Relaxed structures from a DFT study of an ordered monolayer of the aminosilane C16H34F3NSi (O-H* + R-SiMe2(NMe2) → O-SiMe2R* + HNMe2, R = 12,12,12-trifluorododecyl) on α-quartz SiO2(0001) with 9.7 geminal silanols per nm²

They can include metastable forms, forms that only their symmetry keeps from distorting, and reference structures, such as a clean host or a free molecule. Many lattices were held, and may come from another functional. Learned potentials proposed many of the starting structures, and made any amorphous part.

A slab (28 C, 6 F, 70 H, 48 O and 22 Si atoms), relaxed in rev-vdW-DF2 with the first 32 atoms held:
174
Lattice="1.8398 -9.5597 0 8.2789 1.5933 0 0 0 48" pbc="T T F"
H 1.844 -8.857 1.009
O 2.138 -7.931 1
H 5.523 -5.67 1.009
O 5.818 -4.745 1
H 0.924 -4.077 1.009
O 1.219 -3.152 1
H 4.603 -0.89 1.009
O 4.898 0.035 1
H 3.874 -7.961 1.192
H 7.554 -4.774 1.192
H 2.955 -3.181 1.192
H 6.634 0.006 1.192
O 4.781 -7.693 1.441
O 8.461 -4.506 1.441
O 3.861 -2.913 1.441
O 7.541 0.274 1.441
Si 5.946 -8.591 2.098
Si 1.347 -6.998 2.098
Si 5.026 -3.811 2.098
Si 0.427 -2.218 2.098
O 6.917 -7.453 2.697
O 2.318 -5.86 2.697
O 5.997 -2.673 2.697
O 1.398 -1.08 2.697
O 9.25 -6.429 3.291
O 4.65 -4.835 3.291
O 8.33 -1.649 3.291
O 3.73 -0.056 3.291
Si 7.984 -7.227 3.89
Si 3.385 -5.634 3.89
Si 7.064 -2.447 3.89
Si 2.465 -0.854 3.89
O 3.879 -7.057 4.497
O 7.539 -3.874 4.512
O 2.956 -2.279 4.5
O 6.641 0.9 4.468
O 7.288 -6.425 5.115
O 2.669 -4.804 5.103
O 6.382 -1.605 5.12
O 1.786 -0.035 5.121
Si 3.563 -8.088 5.718
Si 7.223 -4.922 5.72
Si 2.649 -3.304 5.73
Si 6.342 -0.092 5.722
O 2.065 -7.89 6.319
O 5.73 -4.749 6.335
O 1.203 -3.028 6.424
O 4.894 0.188 6.411
O 4.652 -7.846 6.907
O 8.318 -4.716 6.909
O 3.778 -3.106 6.887
O 7.471 0.185 6.867
Si 1.371 -7.019 7.507
Si 5.069 -3.852 7.524
Si 5.992 -8.484 7.568
Si 0.49 -2.091 7.556
O 2.423 -5.889 8.009
O 6.188 -2.778 8.01
O 1.524 -0.981 8.146
O 6.959 -7.316 8.159
O 9.297 -6.345 8.807
O 4.666 -4.765 8.819
O 8.295 -1.37 8.845
O 3.776 0.147 8.852
Si 3.367 -5.62 9.313
Si 7.099 -2.37 9.297
Si 7.993 -7.13 9.418
Si 2.603 -0.853 9.37
O 3.422 -2.225 9.728
O 7.955 -3.588 9.972
H 2.971 -3.071 10.018
O 3.956 -6.94 10.057
H 7.595 -4.507 10.117
O 6.69 1.076 10.114
H 3.452 -7.756 10.246
H 5.131 -1.839 10.216
H 6.274 0.18 10.151
H 1.502 -4.8 10.271
O 2.483 -4.649 10.332
O 6.088 -1.598 10.35
O 7.328 -6.128 10.542
O 1.889 -0.259 10.716
H 5.611 -4.075 11.994
H 0.635 -2.971 12.014
H 7.79 0.001 12.068
Si 7.152 -6.006 12.228
H 4.685 -5.59 12.198
H 8.576 -4.048 12.263
H 3.506 -2.694 12.291
Si 1.857 -0.816 12.32
H 4.359 -1.129 12.371
H 6.299 -8.32 12.543
H 9.556 -5.494 12.456
C 5.58 -5.04 12.528
C 0.428 -2.008 12.511
C 3.474 -1.683 12.725
H 8.057 -8.243 12.829
C 8.628 -5.005 12.813
H 3.887 -7.981 12.865
C 7.106 -7.712 12.983
C 3.485 -8.852 13.417
H 2.41 -8.645 13.57
H 5.467 -4.811 13.602
H 8.513 -0.625 13.579
H 3.58 -1.799 13.814
H 1.42 -4.392 13.876
H 6.924 -7.636 14.068
H 2.554 -5.713 14.121
C 8.762 -4.679 14.311
C 1.621 -5.27 14.519
H 3.389 0.203 14.6
H 7.816 -4.249 14.697
C 4.211 -8.964 14.771
H 4.602 -6.847 14.785
H 8.947 -5.598 14.902
H 3.845 -4.148 15.333
H 2.641 -2.864 15.321
H 1.869 -0.153 15.418
C 4.361 -7.636 15.522
C 1.882 -4.773 15.942
C 2.999 -3.728 15.911
H 3.402 -7.339 15.984
H 6.365 -8.149 16.105
H 6.002 -5.603 16.26
H 0.959 -4.335 16.37
H 5.488 -2.82 16.404
H 4.392 -1.436 16.352
C 5.476 -7.68 16.57
H 2.162 -5.615 16.602
C 4.727 -2.273 16.996
C 5.891 -6.309 17.109
H 7.976 -6.823 17.232
C 3.545 -3.214 17.241
H 7.273 -1.382 17.213
H 6.226 0.044 17.271
H 5.192 -8.344 17.407
H 7.83 -4.323 17.522
H 5.093 -5.894 17.754
H 2.755 -2.691 17.814
C 7.205 -6.365 17.886
H 3.871 -4.065 17.87
H 0.855 -1.399 17.882
C 6.587 -0.812 17.873
H 9.901 -7.982 18.194
C 5.397 -1.7 18.243
H 1.534 -7.145 18.408
C 7.719 -5.013 18.381
C 0.206 -0.93 18.642
H 7.089 -7.048 18.751
H 4.666 -1.115 18.833
H 5.739 -2.524 18.897
H 1.408 -4.676 18.956
C 9.054 -5.152 19.112
H 6.973 -4.56 19.057
C 7.372 -0.293 19.077
F 3.881 -9.14 19.355
H 7.804 -1.145 19.632
H 3.382 -6.083 19.666
C 1.312 -5.457 19.733
C 1.103 -0.496 19.77
H 6.693 0.228 19.774
H 8.949 -5.912 19.909
H 3.396 -3.631 20.261
F 1.802 -1.547 20.31
C 2.668 -5.684 20.408
H 8.863 -3.482 20.474
F 2.256 -9.475 20.799
F 5.503 -5.163 20.853
C 3.239 -4.407 21.026
H 2.565 -6.46 21.186
C 4.565 -4.624 21.706
H 2.555 -3.988 21.781
F 5.1 -3.453 22.172
F 4.483 -5.474 22.773

A slab (28 C, 6 F, 74 H, 60 O and 27 Si atoms), relaxed in rev-vdW-DF2 with the first 40 atoms held:
195
Lattice="6.4392 -11.153 0 8.2789 1.5933 0 0 0 48" pbc="T T F"
H 6.443 -10.45 1.009
O 6.738 -9.525 1
H 10.122 -7.263 1.009
O 10.417 -6.338 1
H 5.523 -5.67 1.009
O 5.818 -4.745 1
H 9.203 -2.483 1.009
O 9.497 -1.558 1
H 4.603 -0.89 1.009
O 4.898 0.035 1
H 8.474 -9.554 1.192
H 12.153 -6.367 1.192
H 7.554 -4.774 1.192
H 2.955 -3.181 1.192
H 6.634 0.006 1.192
O 9.381 -9.286 1.441
O 4.781 -7.693 1.441
O 8.461 -4.506 1.441
O 3.861 -2.913 1.441
O 7.541 0.274 1.441
Si 10.546 -10.185 2.098
Si 5.946 -8.591 2.098
Si 9.626 -5.405 2.098
Si 5.026 -3.812 2.098
Si 8.706 -0.625 2.098
O 11.517 -9.046 2.697
O 6.917 -7.453 2.697
O 10.597 -4.266 2.697
O 5.997 -2.673 2.697
O 1.398 -1.08 2.697
O 5.57 -9.615 3.291
O 9.25 -6.429 3.291
O 4.65 -4.835 3.291
O 8.33 -1.649 3.291
O 3.73 -0.056 3.291
Si 12.584 -8.82 3.89
Si 7.984 -7.227 3.89
Si 3.385 -5.634 3.89
Si 7.064 -2.447 3.89
Si 2.465 -0.854 3.89
O 8.484 -8.641 4.519
O 12.134 -5.479 4.485
O 7.557 -3.868 4.498
O 2.977 -2.282 4.471
O 6.612 0.899 4.495
O 11.883 -8.016 5.114
O 7.274 -6.385 5.103
O 11.008 -3.216 5.13
O 6.361 -1.624 5.117
O 1.786 -0.032 5.118
Si 8.176 -9.683 5.735
Si 11.818 -6.51 5.706
Si 7.259 -4.885 5.735
Si 2.68 -3.294 5.71
Si 6.31 -0.118 5.733
O 6.68 -9.475 6.342
O 10.335 -6.328 6.344
O 9.466 -1.486 6.319
O 5.822 -4.594 6.445
O 4.861 0.117 6.439
O 9.267 -9.464 6.929
O 4.645 -7.875 6.879
O 8.398 -4.661 6.879
O 3.778 -3.017 6.885
O 7.446 0.117 6.878
Si 5.977 -8.564 7.493
Si 9.683 -5.412 7.524
Si 8.783 -0.571 7.479
Si 10.573 -10.157 7.612
Si 5.09 -3.676 7.582
O 7.019 -7.423 7.985
O 10.814 -4.358 8.022
O 1.557 -1.047 7.994
O 11.61 -9.041 8.185
O 6.097 -2.547 8.193
O 5.592 -9.453 8.805
O 9.249 -6.29 8.826
O 8.417 -1.464 8.788
O 4.637 -4.568 8.865
O 3.711 0.104 8.911
Si 7.954 -7.162 9.302
Si 3.434 -5.557 9.324
Si 12.62 -8.707 9.417
Si 7.212 -2.383 9.381
Si 2.421 -0.791 9.365
O 7.967 -3.754 9.846
O 8.543 -8.463 10.038
O 4.277 -6.774 10.023
H 7.512 -4.62 10.072
O 3.026 -2.088 10.113
O 6.911 1.166 10.142
H 8.137 -9.365 10.151
H 12.189 -6.091 10.188
H 2.625 -2.987 10.202
H 6.083 -6.371 10.29
O 7.061 -6.194 10.322
H 9.751 -3.415 10.271
H 6.549 0.261 10.301
O 10.71 -3.174 10.369
H 0.5 -0.114 10.354
O 1.462 0.125 10.362
O 11.865 -7.754 10.514
O 6.598 -1.607 10.692
H 10.598 -10.206 11.701
H 9.295 -6.392 11.858
Si 11.313 -7.836 12.125
H 10.763 -5.385 12.071
H 5.606 -4.313 12.07
H 9.255 -9.203 12.274
H 4.393 -3.016 12.263
Si 6.681 -2.065 12.337
H 9.193 -2.115 12.286
C 10.328 -9.402 12.405
C 10.259 -6.313 12.385
H 8.529 -3.762 12.447
H 5.19 -7.338 12.631
C 5.375 -3.379 12.61
H 13.666 -8.311 12.705
H 6.367 0.364 12.693
C 8.394 -2.714 12.753
C 12.853 -7.757 13.215
C 6.282 -0.525 13.343
H 10.494 -9.781 13.424
H 10.037 -6.208 13.46
C 5.048 -7.929 13.556
H 5.208 -0.602 13.597
H 8.384 1.141 13.618
H 5.293 -3.63 13.683
H 7.17 -8.312 13.768
H 8.546 -2.66 13.843
H 6.79 -5.827 13.911
H 9.185 -0.386 13.986
H 12.533 -5.811 14.124
H 12.655 -8.313 14.153
C 6.343 -7.887 14.371
C 8.475 0.357 14.393
H 8.369 -10.304 14.564
C 7.095 -0.27 14.628
C 6.708 -6.469 14.809
H 8.831 -6.762 14.978
H 2.875 -0.542 15.105
H 8.025 -4.241 15.224
H 7.202 -1.197 15.226
H 6.242 -8.544 15.257
H 6.52 0.419 15.274
H 5.874 -6.045 15.405
H 10.408 -4.947 15.435
C 2.077 0.162 15.418
H 10.021 -8.631 15.551
C 8.01 -6.368 15.604
C 0.776 -0.603 15.66
H 3.836 -4.772 15.898
H 11.041 -10.007 15.998
C 8.334 -4.932 16.031
H 9.717 -2.551 16.026
H 6.465 -11.053 16.073
C 9.812 -4.696 16.336
C 10.233 -9.349 16.367
H 0.925 -1.375 16.439
H 11.869 -7.119 16.473
H 7.97 -7.022 16.493
H 5.73 -3.144 16.532
C 8.986 -10.191 16.634
C 10.138 -3.263 16.762
H 3.337 -2.454 16.785
H 7.73 -4.665 16.917
C 3.364 -4.625 16.89
H 8.164 -9.523 16.961
H 12.81 -8.518 17.017
H 10.142 -5.396 17.128
C 12.02 -7.807 17.329
H 5.42 -7.207 17.365
C 3.746 -3.248 17.436
C 5.267 -3.104 17.533
F 5.27 -0.711 17.512
H 2.74 0.277 17.48
C 10.729 -8.584 17.594
H 3.791 -5.398 17.556
H 9.64 -3.041 17.725
H 9.941 -7.886 17.939
H 6.339 -8.588 18.004
H 5.695 -3.926 18.13
C 5.535 -7.87 18.24
C 5.725 -1.824 18.177
F 7.094 -1.727 18.199
H 10.897 -9.295 18.424
H 3.296 -3.109 18.434
C 12.505 -7.01 18.541
H 11.732 -6.281 18.841
F 7.202 -6.366 19.043
H 12.651 -7.687 19.4
C 6.034 -7.015 19.375
F 5.3 -1.702 19.47
F 5.138 -6.033 19.724
F 6.29 -7.733 20.505

A slab (28 C, 6 F, 74 H, 60 O and 27 Si atoms), relaxed in rev-vdW-DF2 with the first 40 atoms held:
195
Lattice="6.4392 -11.153 0 8.2789 1.5933 0 0 0 48" pbc="T T F"
H 6.443 -10.45 1.009
O 6.738 -9.525 1
H 10.122 -7.263 1.009
O 10.417 -6.338 1
H 5.523 -5.67 1.009
O 5.818 -4.745 1
H 9.203 -2.483 1.009
O 9.497 -1.558 1
H 4.603 -0.89 1.009
O 4.898 0.035 1
H 8.474 -9.554 1.192
H 12.153 -6.367 1.192
H 7.554 -4.774 1.192
H 2.955 -3.181 1.192
H 6.634 0.006 1.192
O 9.381 -9.286 1.441
O 4.781 -7.693 1.441
O 8.461 -4.506 1.441
O 3.861 -2.913 1.441
O 7.541 0.274 1.441
Si 10.546 -10.185 2.098
Si 5.946 -8.591 2.098
Si 9.626 -5.405 2.098
Si 5.026 -3.812 2.098
Si 8.706 -0.625 2.098
O 11.517 -9.046 2.697
O 6.917 -7.453 2.697
O 10.597 -4.266 2.697
O 5.997 -2.673 2.697
O 1.398 -1.08 2.697
O 5.57 -9.615 3.291
O 9.25 -6.429 3.291
O 4.65 -4.835 3.291
O 8.33 -1.649 3.291
O 3.73 -0.056 3.291
Si 12.584 -8.82 3.89
Si 7.984 -7.227 3.89
Si 3.385 -5.634 3.89
Si 7.064 -2.447 3.89
Si 2.465 -0.854 3.89
O 8.453 -8.668 4.474
O 12.105 -5.475 4.51
O 7.533 -3.886 4.476
O 2.968 -2.27 4.508
O 6.662 0.909 4.48
O 11.88 -8.007 5.114
O 7.306 -6.413 5.121
O 10.998 -3.194 5.127
O 6.399 -1.625 5.128
O 1.771 -0.044 5.119
Si 8.157 -9.686 5.708
Si 11.827 -6.508 5.74
Si 7.265 -4.905 5.717
Si 6.359 -0.11 5.713
Si 2.715 -3.285 5.759
O 4.877 0.124 6.335
O 6.677 -9.506 6.364
O 10.37 -6.324 6.448
O 5.807 -4.727 6.409
O 9.559 -1.435 6.49
O 9.29 -9.424 6.848
O 8.411 -4.623 6.837
O 4.689 -7.852 6.874
O 3.877 -3.048 6.884
O 7.468 0.122 6.886
Si 10.627 -10.09 7.475
Si 6.003 -8.559 7.508
Si 9.665 -5.353 7.555
Si 5.147 -3.798 7.573
Si 8.785 -0.511 7.59
O 11.694 -8.978 7.98
O 7.112 -7.459 7.956
O 10.753 -4.266 8.075
O 6.295 -2.797 8.136
O 1.488 -0.937 8.163
O 3.798 0.179 8.783
O 5.587 -9.374 8.86
O 9.145 -6.11 8.902
O 4.666 -4.648 8.874
O 8.347 -1.383 8.901
Si 12.569 -8.657 9.333
Si 7.981 -7.181 9.314
Si 3.392 -5.521 9.381
Si 2.57 -0.715 9.364
Si 7.083 -2.247 9.455
O 8.911 -8.425 9.854
O 3.349 -2.06 9.877
H 2.919 -2.925 10.132
O 6.711 1.227 10.139
H 8.521 -9.279 10.163
H 10.648 -7.917 10.242
O 4.078 -6.772 10.158
H 5.045 -1.586 10.16
H 6.29 0.33 10.203
O 11.614 -7.69 10.287
H 6.001 -6.697 10.303
H 11.959 -6.098 10.253
O 5.998 -1.327 10.297
H 9.781 -3.096 10.352
O 10.759 -2.959 10.378
O 6.973 -6.665 10.48
O 7.765 -3.32 10.487
O 1.881 0.098 10.603
H 5.508 -5.215 11.724
H 4.922 -3.536 11.852
H 6.267 -8.871 11.98
Si 7.399 -3.65 12.128
H 8.531 -5.867 12.17
H 10.738 -10.046 12.272
C 5.642 -4.267 12.253
Si 2.033 0.059 12.298
H 9.471 -8.799 12.425
H 7.466 -1.192 12.437
H 1.975 -2.448 12.45
H 3.645 -1.832 12.545
H 7.879 1.435 12.522
H 9.689 -4.548 12.552
C 9.764 -9.814 12.737
C 8.657 -4.91 12.697
C 2.605 -1.636 12.846
H 4.579 -7.064 12.895
C 6.803 -10.7 13.039
C 6.393 -9.221 13.022
C 7.558 -2.047 13.133
H 12.546 -7.9 13.347
H 5.379 -4.438 13.309
H 7.204 -8.6 13.45
H 8.569 -1.978 13.576
H 9.911 -9.795 13.827
C 13.391 -7.356 13.813
H 8.522 -5.099 13.777
H 5.498 -2.176 13.826
C 4.783 -7.462 13.907
H 2.56 -1.685 13.946
H 3.136 -5.2 13.995
H 6.267 0.22 13.95
H 6.828 -11.058 14.089
C 6.486 -1.898 14.233
H 5.681 -6.921 14.272
H 10.971 -6.043 14.443
H 13.507 -7.772 14.833
C 11.885 -5.553 14.828
C 6.361 -0.482 14.801
C 3.36 -5.646 14.983
H 6.683 -2.619 15.052
H 11.464 -9.377 15.152
H 10.177 -1.706 15.213
H 4.257 -0.709 15.182
H 4.3 -5.165 15.323
H 7.289 -0.19 15.327
H 9.641 -7.839 15.544
H 9.565 -4.106 15.605
C 5.14 -0.299 15.71
H 12.072 -5.996 15.826
H 9.149 -10.254 15.956
H 7.74 -6.081 16.006
C 10.527 -3.698 15.968
C 11.302 -9.986 16.06
C 10.396 -2.191 16.182
H 7.392 -8.462 16.545
H 3.09 -3.376 16.515
H 0.912 -1.347 16.495
C 9.888 -9.715 16.584
C 9.546 -8.223 16.58
H 5.241 -0.908 16.629
H 12.041 -9.614 16.791
H 5.909 -4.239 16.756
H 8.329 -2.128 16.811
H 10.726 -4.19 16.938
C 8.152 -7.898 17.115
C 7.826 -6.405 17.063
H 10.303 -7.674 17.174
C 9.318 -1.801 17.189
F 6.071 -10.463 17.435
H 5.688 -6.6 17.421
H 8.671 -5.832 17.491
C 9.286 -0.296 17.454
H 9.771 -10.127 17.604
C 6.55 -6.039 17.824
C 6.265 -4.535 17.757
H 1.966 -1.572 17.901
H 7.162 -0.218 17.945
H 7.182 -3.957 17.965
H 9.487 -2.339 18.141
H 8.073 -8.252 18.16
C 8.129 0.097 18.373
C 14.481 -9.573 18.61
F 4.934 -2.737 18.588
F 4.055 -4.752 18.661
C 5.24 -4.068 18.757
H 6.662 -6.345 18.878
F 7.315 -10.67 19.236
F 13.406 -9.234 19.386
H 8.224 -0.385 19.361
F 5.67 -4.21 20.046

A slab (28 C, 6 F, 74 H, 60 O and 27 Si atoms), relaxed in rev-vdW-DF2 with the first 40 atoms held:
195
Lattice="6.4392 -11.153 0 8.2789 1.5933 0 0 0 48" pbc="T T F"
H 6.443 -10.45 1.009
O 6.738 -9.525 1
H 10.122 -7.263 1.009
O 10.417 -6.338 1
H 5.523 -5.67 1.009
O 5.818 -4.745 1
H 9.203 -2.483 1.009
O 9.497 -1.558 1
H 4.603 -0.89 1.009
O 4.898 0.035 1
H 8.474 -9.554 1.192
H 12.153 -6.367 1.192
H 7.554 -4.774 1.192
H 2.955 -3.181 1.192
H 6.634 0.006 1.192
O 9.381 -9.286 1.441
O 4.781 -7.693 1.441
O 8.461 -4.506 1.441
O 3.861 -2.913 1.441
O 7.541 0.274 1.441
Si 10.546 -10.185 2.098
Si 5.946 -8.591 2.098
Si 9.626 -5.405 2.098
Si 5.026 -3.812 2.098
Si 8.706 -0.625 2.098
O 11.517 -9.046 2.697
O 6.917 -7.453 2.697
O 10.597 -4.266 2.697
O 5.997 -2.673 2.697
O 1.398 -1.08 2.697
O 5.57 -9.615 3.291
O 9.25 -6.429 3.291
O 4.65 -4.835 3.291
O 8.33 -1.649 3.291
O 3.73 -0.056 3.291
Si 12.584 -8.82 3.89
Si 7.984 -7.227 3.89
Si 3.385 -5.634 3.89
Si 7.064 -2.447 3.89
Si 2.465 -0.854 3.89
O 8.465 -8.663 4.48
O 12.105 -5.473 4.513
O 7.526 -3.894 4.458
O 2.96 -2.273 4.507
O 6.666 0.914 4.494
O 11.873 -8.004 5.11
O 7.307 -6.414 5.122
O 10.99 -3.195 5.123
O 6.417 -1.624 5.135
O 1.77 -0.043 5.118
Si 8.165 -9.687 5.711
Si 11.821 -6.508 5.741
Si 7.264 -4.902 5.707
Si 6.375 -0.111 5.727
Si 2.699 -3.286 5.755
O 4.887 0.104 6.344
O 6.687 -9.492 6.362
O 5.804 -4.724 6.4
O 10.365 -6.317 6.452
O 9.55 -1.434 6.496
O 8.417 -4.594 6.812
O 9.295 -9.451 6.859
O 4.683 -7.856 6.876
O 3.858 -3.049 6.883
O 7.48 0.125 6.906
Si 10.633 -10.118 7.487
Si 6.006 -8.551 7.505
Si 9.666 -5.321 7.543
Si 5.14 -3.787 7.554
Si 8.789 -0.524 7.618
O 11.701 -9 7.981
O 7.096 -7.429 7.951
O 10.77 -4.245 8.056
O 6.27 -2.755 8.093
O 1.505 -0.981 8.227
O 5.602 -9.385 8.848
O 3.816 0.14 8.792
O 9.121 -6.045 8.897
O 4.675 -4.617 8.875
O 8.342 -1.413 8.915
Si 12.579 -8.661 9.327
Si 7.986 -7.151 9.295
Si 3.404 -5.503 9.368
Si 7.064 -2.28 9.435
Si 2.568 -0.689 9.433
O 8.958 -8.382 9.778
H 8.589 -9.262 10.051
O 4.093 -6.753 10.143
O 3.298 -1.993 10.1
O 6.712 1.226 10.146
H 10.655 -7.887 10.186
H 11.98 -6.083 10.235
H 2.888 -2.892 10.243
H 6.297 0.327 10.206
O 11.625 -7.672 10.256
H 6.013 -6.687 10.309
H 9.783 -3.093 10.309
H 5.058 -1.604 10.251
O 6.019 -1.356 10.321
O 7.713 -3.436 10.394
O 10.758 -2.951 10.364
O 6.984 -6.702 10.496
O 1.882 0.253 10.576
H 6.451 -9.15 11.629
H 4.952 -3.62 11.832
H 5.505 -5.315 11.935
Si 7.437 -3.728 12.057
H 8.539 -5.968 12.219
H 7.808 -1.289 12.203
Si 8.267 -10.623 12.256
H 9.584 -8.479 12.31
C 5.676 -4.299 12.313
H 10.663 -9.901 12.371
H 9.736 -4.64 12.396
C 6.629 -9.757 12.539
H 14.087 -8.903 12.562
C 8.711 -4.967 12.641
C 9.693 -9.498 12.71
H 5.117 -7.532 12.822
H 1.363 -1.866 12.796
C 7.704 -2.086 12.963
H 3.089 -1.475 13.013
C 2.062 -1.096 13.149
H 5.448 -4.299 13.391
H 8.667 -2.126 13.504
H 5.596 -1.858 13.46
H 6.539 0.415 13.468
H 7.416 -8.12 13.738
H 8.651 -5.044 13.742
H 9.731 -9.418 13.809
C 6.564 -8.826 13.762
C 5.265 -8.014 13.807
H 12.685 -7.105 13.94
H 3.7 -5.804 13.885
C 6.581 -1.686 13.933
H 1.892 -0.959 14.232
C 6.628 -0.222 14.371
H 11.715 -9.01 14.635
H 6.671 -9.405 14.7
H 6.1 -6.251 14.73
H 6.604 -2.341 14.827
H 7.615 0.018 14.813
C 5.245 -6.939 14.894
C 3.942 -6.135 14.914
H 10.549 -2.386 14.906
H 4.552 -0.242 14.938
H 11.39 -5.204 15.22
H 10.139 -7.346 15.439
C 5.511 0.131 15.35
H 4.768 -4.215 15.476
C 11.814 -9.523 15.609
C 3.988 -4.916 15.835
H 5.409 -7.401 15.886
C 2.654 -4.175 15.927
H 9.722 -9.717 16.119
H 12.74 -9.119 16.057
H 8.413 -5.629 16.126
H 3.211 -2.086 16.073
H 8.897 -0.904 16.302
H 5.655 -0.415 16.303
H 10.193 -3.251 16.405
C 10.613 -9.168 16.485
C 10.303 -7.673 16.486
C 2.721 -2.854 16.7
H 11.187 -7.113 16.848
H 1.502 -0.245 16.767
H 4.3 -5.227 16.85
H 6.621 -3.86 16.867
H 8.221 -7.924 17.023
C 9.614 -0.779 17.137
C 8.707 -5.825 17.177
C 9.08 -7.299 17.323
F 6.287 -9.492 17.401
H 9.602 -5.202 17.365
H 10.781 -9.521 17.521
H 7.391 0.72 17.524
H 3.358 -2.972 17.594
C 1.291 -0.921 17.616
H 8.075 -3.286 17.71
C 7.182 -3.924 17.814
H 9.252 -1.437 17.95
H 6.709 -6.032 18.007
C 7.586 -5.371 18.113
C 8.2 1.006 18.216
H 9.274 -7.531 18.387
H 2.081 -0.742 18.365
C 6.171 -10.281 18.526
F 5.926 -2.025 18.518
C 6.334 -3.289 18.881
F 13.208 -8.43 19.044
H 7.927 -5.457 19.159
F 5.198 -4.003 19.155
H 8.035 0.45 19.154
F 7.085 -9.805 19.425
F 7.004 -3.152 20.066
